Relaxed crystal structures

YPtSi3 (I4mm), relaxed in r2SCAN:
{"group": "I4mm", "cell": {"a": 4.251, "c": 9.562}, "sites": [["Y", "2a", 0, 0, 0], ["Pt", "2a", 0, 0, 0.3538], ["Si", "2a", 0, 0, 0.6001], ["Si", "4b", 0, 0.5, 0.2361]]}

ThPtSi3 (I4mm), relaxed in r2SCAN:
{"group": "I4mm", "cell": {"a": 4.336, "c": 9.485}, "sites": [["Th", "2a", 0, 0, 0], ["Pt", "2a", 0, 0, 0.3541], ["Si", "2a", 0, 0, 0.6097], ["Si", "4b", 0, 0.5, 0.2384]]}

BaPtSi2P (I4mm), relaxed in PBEsol:
{"group": "I4mm", "cell": {"a": 4.396, "c": 9.782}, "sites": [["Ba", "2a", 0, 0, 0], ["Pt", "2a", 0, 0, 0.3458], ["P", "2a", 0, 0, 0.607], ["Si", "4b", 0, 0.5, 0.2426]]}

KPtSi2P (I4mm), relaxed in PBEsol:
{"group": "I4mm", "cell": {"a": 4.268, "c": 9.83}, "sites": [["K", "2a", 0, 0, 0], ["Pt", "2a", 0, 0, 0.3529], ["P", "2a", 0, 0, 0.6034], ["Si", "4b", 0, 0.5, 0.2415]]}

CaIrSi2P (I4mm), relaxed in PBEsol:
{"group": "I4mm", "cell": {"a": 4.159, "c": 9.685}, "sites": [["Ca", "2a", 0, 0, 0], ["Ir", "2a", 0, 0, 0.3478], ["P", "2a", 0, 0, 0.5858], ["Si", "4b", 0, 0.5, 0.2354]]}

YOsSi3 (I4mm), relaxed in PBEsol:
{"group": "I4mm", "cell": {"a": 4.148, "c": 9.856}, "sites": [["Y", "2a", 0, 0, 0], ["Os", "2a", 0, 0, 0.3447], ["Si", "2a", 0, 0, 0.5788], ["Si", "4b", 0, 0.5, 0.2348]]}

CaAuSi3 (I4mm), relaxed in r2SCAN:
{"group": "I4mm", "cell": {"a": 4.322, "c": 9.89}, "sites": [["Ca", "2a", 0, 0, 0], ["Au", "2a", 0, 0, 0.371], ["Si", "2a", 0, 0, 0.6179], ["Si", "4b", 0, 0.5, 0.2419]]}
